Relaxed structures from a DFT study of one Sc atom on free-standing graphene with a Stone-Wales defect

They can include metastable forms and reference structures, such as a clean host or a free molecule. Learned potentials proposed many of the starting structures, and made any amorphous part.

A slab (C72Sc, net moment 1 μB), relaxed in r2SCAN+rVV10:
73
Lattice="14.7285 0 0 -7.3642 12.7552 0 0 0 14" pbc="T T F"
C 0.34 0.627 6.011
C 7 12.163 5.979
C 11.76 1.716 6.43
C 7.702 10.945 6.44
C -4.427 11.062 6.432
C 5.594 12.162 6.438
C 11.751 0.274 6.455
C 1.737 0.615 6.49
C -0.369 1.831 6.489
C 13.005 2.444 6.483
C -5.671 10.333 6.457
C -4.419 12.504 6.486
C 9.25 1.753 6.633
C 10.505 2.439 6.555
C 10.472 3.868 6.638
C -3.14 8.907 6.634
C -3.174 10.337 6.556
C -1.919 11.022 6.639
C 9.232 0.339 6.66
C 4.215 0.403 6.695
C 6.727 0.367 6.732
C -1.791 3.871 6.692
C 11.687 4.591 6.676
C -3.079 6.029 6.73
C 10.411 6.746 6.722
C -4.356 8.184 6.661
C 9.123 8.904 6.659
C -1.901 12.436 6.678
C 0.604 12.408 6.721
C 3.116 12.372 6.657
C 6.767 1.78 6.815
C 8.01 2.469 6.765
C 9.231 4.584 6.761
C 9.206 6.005 6.799
C -1.875 6.769 6.813
C -1.9 8.19 6.764
C -0.679 10.306 6.76
C 0.564 10.995 6.798
C 8.001 3.884 6.853
C -0.616 4.649 6.95
C 7.977 6.711 6.947
C 7.946 8.124 6.902
C -0.67 8.89 6.852
C 6.647 10.148 6.928
C 1.79 10.283 6.945
C 5.431 10.85 6.928
C 3.03 10.963 6.9
C 4.301 1.81 6.952
C 1.897 1.92 7.003
C 5.541 2.49 6.98
C 0.681 2.622 7.003
C 6.773 4.593 7.048
C -0.647 6.063 6.977
C 0.558 8.181 7.046
C 5.541 3.9 7.137
C 6.757 6.007 7.114
C 0.574 6.768 7.135
C 6.71 8.775 7.098
C 1.79 8.874 7.112
C 4.211 10.218 7.097
C 3.119 2.552 7.166
C 0.618 3.997 7.165
C 3.086 3.949 7.326
C 4.315 4.623 7.297
C 1.843 4.667 7.325
C 4.286 6.029 7.336
C 1.813 6.068 7.296
C 3.045 6.746 7.336
C 5.517 6.706 7.268
C 5.486 8.107 7.268
C 3.016 8.15 7.266
C 4.244 8.824 7.267
Sc 7.329 12.731 8.021

A slab (C72Sc, net moment 1 μB), relaxed in r2SCAN+rVV10:
73
Lattice="14.7285 0 0 -7.3642 12.7552 0 0 0 14" pbc="T T F"
C 5.401 10.758 5.917
C 6.624 10.059 5.958
C 5.61 12.148 6.028
C 6.69 8.695 6.107
C 4.187 10.145 6.074
C 4.225 8.752 6.246
C 3.013 10.933 6.242
C 7.706 10.915 6.158
C 7.048 12.219 6.198
C 11.783 0.258 6.279
C 5.463 8.035 6.254
C 7.951 8.088 6.292
C 3.11 12.347 6.317
C 9.125 8.892 6.364
C -5.69 10.348 6.356
C 1.781 10.266 6.426
C 9.248 0.321 6.494
C 11.811 1.702 6.526
C 7.991 6.684 6.465
C 3.017 8.119 6.54
C -4.357 8.185 6.523
C 0.56 10.992 6.534
C 0.35 0.599 6.593
C 9.283 1.739 6.593
C 10.54 2.425 6.605
C 9.263 4.57 6.64
C 6.767 5.985 6.587
C 9.228 5.993 6.566
C 5.516 6.674 6.552
C 10.424 6.745 6.589
C -3.15 8.919 6.602
C 1.79 8.857 6.563
C -0.689 10.313 6.619
C -3.194 10.354 6.601
C -1.931 11.034 6.649
C -4.453 11.085 6.559
C 0.611 12.403 6.563
C 6.742 0.365 6.711
C 13.045 2.439 6.736
C 8.044 2.455 6.71
C 8.034 3.871 6.707
C 10.506 3.855 6.663
C 11.716 4.595 6.75
C -3.066 6.035 6.726
C -1.908 8.204 6.711
C 0.564 8.185 6.749
C -0.677 8.9 6.693
C -1.896 12.446 6.739
C 6.795 1.774 6.798
C -0.316 1.859 6.822
C 6.798 4.586 6.765
C 4.306 6.032 6.84
C 3.065 6.75 6.836
C -1.871 6.782 6.804
C -4.431 12.521 6.765
C 4.231 0.415 6.881
C 1.77 0.636 6.897
C -1.768 3.893 6.883
C 5.58 2.495 6.978
C 5.575 3.911 6.968
C -0.637 6.087 6.978
C 0.592 6.79 6.962
C 4.339 1.824 7.082
C -0.6 4.678 7.077
C 4.354 4.652 7.079
C 1.846 6.1 7.074
C 1.953 1.971 7.264
C 3.175 2.599 7.302
C 0.741 2.684 7.251
C 0.661 4.048 7.295
C 3.138 4.003 7.304
C 1.895 4.723 7.303
Sc 13.282 0.357 8.083

A slab (C72Sc, net moment 1 μB), relaxed in r2SCAN+rVV10:
73
Lattice="14.7285 0 0 -7.3642 12.7552 0 0 0 14" pbc="T T F"
C 1.034 0.147 5.921
C 7.768 11.802 5.913
C 1.996 0.628 6.812
C 7.823 10.715 6.786
C -5.582 10.216 7.13
C -4.275 12.484 7.147
C -4.356 11.019 7.161
C 1.892 1.901 7.417
C 6.664 10.166 7.38
C -3.136 10.314 7.436
C 4.288 0.39 7.514
C -0.573 1.858 7.515
C 0.618 2.578 7.542
C 9.171 8.845 7.492
C 5.439 10.931 7.507
C 5.466 12.322 7.487
C 11.652 0.325 7.582
C 11.671 1.765 7.634
C 12.909 2.501 7.598
C -4.325 8.158 7.613
C -3.116 8.888 7.57
C -1.891 11.01 7.575
C -1.863 12.422 7.625
C 6.731 0.368 7.749
C 9.186 0.357 7.733
C 4.301 1.806 7.721
C 10.449 2.471 7.727
C -1.849 3.921 7.687
C 11.647 4.621 7.74
C 10.411 6.742 7.74
C 7.95 8.127 7.692
C -1.886 8.182 7.705
C 6.71 8.811 7.736
C 4.23 10.24 7.734
C -0.665 10.297 7.704
C 3.025 10.978 7.748
C 3.043 12.396 7.67
C 6.748 1.783 7.829
C 9.204 1.771 7.766
C 3.089 2.537 7.773
C 7.978 2.482 7.848
C 10.433 3.898 7.767
C 0.611 3.971 7.766
C -0.631 4.646 7.772
C 9.203 4.604 7.844
C -3.091 6.041 7.753
C 9.194 6.02 7.817
C -0.644 6.062 7.834
C -1.875 6.766 7.766
C -0.657 8.882 7.755
C 1.793 10.281 7.819
C 0.568 10.996 7.76
C 0.587 12.411 7.751
C 5.522 2.496 7.877
C 7.974 3.899 7.905
C 1.832 4.652 7.931
C 7.963 6.725 7.857
C 0.579 6.761 7.911
C 5.489 8.134 7.947
C 0.568 8.175 7.873
C 4.251 8.842 7.903
C 1.799 8.873 7.9
C 3.065 3.935 7.977
C 5.518 3.906 8.009
C 6.749 4.607 7.997
C 6.74 6.024 7.995
C 1.815 6.055 7.995
C 5.505 6.731 8.045
C 3.028 8.156 7.98
Sc -7.271 12.69 8.026
C 4.289 4.623 8.061
C 4.275 6.036 8.087
C 3.043 6.747 8.054

A slab (C72Sc, net moment 1 μB), relaxed in r2SCAN+rVV10:
73
Lattice="14.7285 0 0 -7.3642 12.7552 0 0 0 14" pbc="T T F"
Sc 13.627 0.694 5.724
C 1.003 0.204 6.007
C 7.743 11.853 6.294
C 2.007 0.594 6.944
C 7.868 10.758 7.115
C -0.574 1.907 7.303
C 5.431 12.277 7.263
C -4.293 12.47 7.321
C -5.567 10.223 7.383
C -4.347 11.009 7.37
C 11.642 0.313 7.506
C 11.665 1.766 7.525
C 1.904 1.891 7.474
C 12.909 2.522 7.535
C 0.632 2.569 7.545
C 6.678 10.164 7.57
C -3.126 10.306 7.646
C 5.453 10.918 7.584
C 4.28 0.383 7.696
C 10.441 2.472 7.723
C 9.179 8.844 7.733
C 9.186 0.354 7.834
C 9.202 1.771 7.824
C -1.852 3.927 7.787
C 10.429 3.894 7.843
C -4.321 8.154 7.833
C -3.108 8.883 7.791
C -1.884 11.002 7.773
C -1.868 12.416 7.806
C 3.041 12.39 7.755
C 6.729 0.363 7.907
C 4.296 1.794 7.881
C 3.082 2.527 7.89
C 0.612 3.941 7.905
C -0.628 4.634 7.925
C 11.647 4.619 7.866
C -3.088 6.036 7.938
C 10.414 6.738 7.936
C 7.957 8.131 7.918
C -1.88 8.176 7.928
C 6.712 8.815 7.937
C -0.658 10.292 7.911
C 4.253 10.251 7.922
C 0.576 10.993 7.949
C 3.033 10.979 7.908
C 0.589 12.407 7.906
C 6.745 1.777 7.971
C 5.519 2.488 8.03
C 7.978 2.481 7.953
C 7.973 3.895 8.024
C 9.202 4.599 7.968
C -0.64 6.049 8.035
C 9.195 6.017 7.994
C -1.869 6.756 7.976
C -0.651 8.877 7.978
C 1.803 10.281 8.015
C 3.063 3.922 8.121
C 1.829 4.633 8.104
C 6.747 4.603 8.144
C 7.966 6.723 8.054
C 0.584 6.752 8.129
C 5.492 8.132 8.144
C 0.576 8.169 8.101
C 4.263 8.85 8.124
C 1.807 8.87 8.123
C 5.517 3.9 8.158
C 4.287 4.614 8.225
C 1.816 6.042 8.199
C 6.74 6.019 8.169
C 5.506 6.725 8.235
C 3.036 8.156 8.203
C 4.276 6.028 8.276
C 3.045 6.741 8.261

A slab (C72Sc, net moment 1 μB), relaxed in r2SCAN+rVV10:
73
Lattice="14.7285 0 0 -7.3642 12.7552 0 0 0 14" pbc="T T F"
Sc 13.28 0.351 5.907
C 1.965 1.966 6.731
C 3.187 2.595 6.703
C 0.752 2.68 6.743
C 0.672 4.045 6.709
C 3.149 3.999 6.712
C 1.906 4.719 6.713
C 4.35 1.819 6.924
C 4.364 4.647 6.945
C -0.589 4.673 6.926
C 1.857 6.095 6.95
C 5.59 2.491 7.033
C -0.627 6.082 7.032
C 4.242 0.409 7.118
C 1.78 0.63 7.09
C -1.758 3.888 7.115
C 5.585 3.907 7.052
C 0.603 6.784 7.057
C 6.805 1.769 7.211
C -0.307 1.852 7.162
C 4.316 6.026 7.191
C 3.075 6.744 7.195
C -1.861 6.777 7.203
C -4.421 12.516 7.228
C 6.752 0.36 7.295
C 8.055 2.45 7.299
C 13.055 2.433 7.255
C 8.044 3.866 7.306
C 10.516 3.85 7.34
C 6.808 4.581 7.256
C 11.726 4.589 7.252
C -3.056 6.03 7.278
C -1.898 8.199 7.297
C 0.574 8.18 7.271
C -0.667 8.894 7.32
C -1.886 12.441 7.264
C 0.359 0.591 7.387
C 9.293 1.733 7.412
C 10.55 2.42 7.396
C 9.273 4.565 7.369
C 6.777 5.979 7.438
C 9.239 5.988 7.446
C 10.434 6.74 7.417
C -3.141 8.914 7.401
C -3.185 10.349 7.399
C -0.679 10.308 7.391
C -1.921 11.029 7.354
C -4.444 11.08 7.436
C 0.621 12.398 7.445
C 9.258 0.316 7.512
C 11.821 1.696 7.47
C 5.525 6.668 7.479
C 3.026 8.113 7.491
C -4.347 8.18 7.482
C 1.8 8.851 7.461
C 0.571 10.987 7.479
C 8.001 6.679 7.553
C 9.135 8.887 7.642
C -5.68 10.343 7.642
C 1.79 10.261 7.592
C 11.793 0.253 7.718
C 7.961 8.083 7.724
C 3.12 12.342 7.69
C 5.473 8.029 7.776
C 4.235 8.746 7.783
C 3.023 10.929 7.773
C 7.716 10.91 7.839
C 7.058 12.213 7.789
C 6.701 8.69 7.913
C 4.198 10.141 7.946
C 5.621 12.143 7.967
C 6.636 10.055 8.053
C 5.412 10.755 8.093

A slab (C72Sc, net moment 1 μB), relaxed in r2SCAN+rVV10:
73
Lattice="14.7285 0 0 -7.3642 12.7552 0 0 0 14" pbc="T T F"
Sc 13.711 1.066 5.915
C 5.483 8.026 6.705
C 4.238 8.743 6.706
C 6.717 8.696 6.7
C 4.205 10.148 6.707
C 6.65 10.068 6.732
C 5.426 10.762 6.745
C 5.528 6.649 6.935
C 3.021 8.097 6.94
C 7.97 8.075 6.922
C 3.029 10.925 6.926
C 6.78 5.962 7.044
C 8.009 6.665 7.029
C 1.797 8.838 7.05
C 1.79 10.253 7.029
C 9.137 8.873 7.12
C 7.715 10.895 7.098
C 3.125 12.33 7.118
C 6.808 4.566 7.248
C 4.31 6.001 7.177
C 9.241 5.974 7.207
C 3.068 6.717 7.182
C -5.679 10.322 7.234
C 0.572 10.975 7.201
C 5.613 12.09 7.173
C 11.791 0.228 7.262
C 9.259 0.302 7.253
C 9.295 1.719 7.34
C 8.045 3.852 7.301
C 9.276 4.551 7.296
C 10.436 6.724 7.293
C -4.346 8.164 7.263
C 0.574 8.165 7.263
C -0.665 8.882 7.315
C -0.678 10.296 7.295
C 0.621 12.383 7.278
C 6.751 0.345 7.415
C 6.804 1.757 7.441
C 8.054 2.439 7.366
C 10.55 2.405 7.396
C 10.516 3.837 7.41
C 5.581 3.893 7.426
C -3.055 6.015 7.442
C -1.895 8.186 7.387
C -3.141 8.9 7.354
C -3.184 10.335 7.401
C -1.919 11.014 7.401
C -4.446 11.059 7.441
C 7.037 12.142 7.403
C 11.812 1.666 7.473
C 5.587 2.483 7.545
C 4.359 4.633 7.465
C 11.726 4.575 7.509
C 1.858 6.074 7.477
C -1.859 6.764 7.473
C 0.606 6.767 7.45
C -1.887 12.426 7.48
C 4.242 0.397 7.639
C -0.62 6.07 7.583
C -4.427 12.498 7.644
C 4.351 1.816 7.715
C 13.048 2.411 7.721
C -1.758 3.878 7.686
C 0.322 0.531 7.798
C 1.78 0.614 7.84
C 3.154 3.997 7.76
C -0.582 4.669 7.765
C 1.914 4.711 7.768
C 3.195 2.604 7.901
C 0.688 4.046 7.934
C -0.335 1.812 7.971
C 1.981 1.978 8.044
C 0.763 2.688 8.085

A slab (C72), relaxed in r2SCAN+rVV10:
72
Lattice="14.7285 0 0 -7.3642 12.7552 0 0 0 14" pbc="T T F"
C 6.703 8.714 6.421
C 6.645 10.088 6.388
C 4.193 10.164 6.421
C 5.412 10.8 6.388
C 5.472 8.045 6.472
C 4.229 8.762 6.472
C 7.959 8.092 6.608
C 3.026 10.94 6.608
C 7.724 10.918 6.637
C 5.592 12.149 6.637
C 5.517 6.671 6.702
C 7.995 6.679 6.729
C 3.017 8.114 6.702
C 9.132 8.885 6.746
C 1.785 10.265 6.729
C 3.127 12.352 6.746
C 11.795 0.252 6.804
C 6.769 5.979 6.779
C 1.792 8.853 6.779
C -5.681 10.342 6.804
C 7.05 12.213 6.812
C 9.254 0.32 6.887
C 9.265 4.563 6.949
C 4.299 6.018 6.936
C 9.231 5.986 6.868
C 3.061 6.733 6.936
C 10.428 6.734 6.927
C -4.352 8.176 6.887
C -0.683 10.307 6.949
C 0.567 10.988 6.868
C 0.616 12.399 6.927
C 9.287 1.731 6.968
C 11.807 1.685 7.014
C 8.045 2.449 7.022
C 10.549 2.412 7.004
C 10.507 3.847 7.027
C 8.033 3.865 6.977
C 6.796 4.579 6.96
C -1.903 8.193 7.023
C 0.566 8.176 6.96
C -3.146 8.909 6.969
C -0.671 8.891 6.977
C -3.187 10.343 7.004
C -1.924 11.024 7.027
C -4.446 11.069 7.014
C 6.746 0.357 7.059
C 6.796 1.768 7.1
C 5.569 3.903 7.134
C 11.713 4.58 7.109
C -3.066 6.022 7.059
C -1.868 6.77 7.1
C 0.594 6.775 7.134
C -1.892 12.435 7.108
C 13.043 2.413 7.223
C 5.577 2.492 7.217
C 4.344 4.641 7.187
C -0.632 6.077 7.218
C 1.846 6.083 7.187
C -4.433 12.503 7.223
C 4.236 0.404 7.254
C 0.31 0.54 7.251
C -1.77 3.872 7.254
C 1.772 0.607 7.402
C -0.362 1.839 7.402
C 4.337 1.819 7.359
C 3.134 3.997 7.439
C -0.595 4.666 7.359
C 1.893 4.713 7.439
C 3.171 2.598 7.535
C 0.663 4.046 7.535
C 1.954 1.963 7.612
C 0.721 2.675 7.612
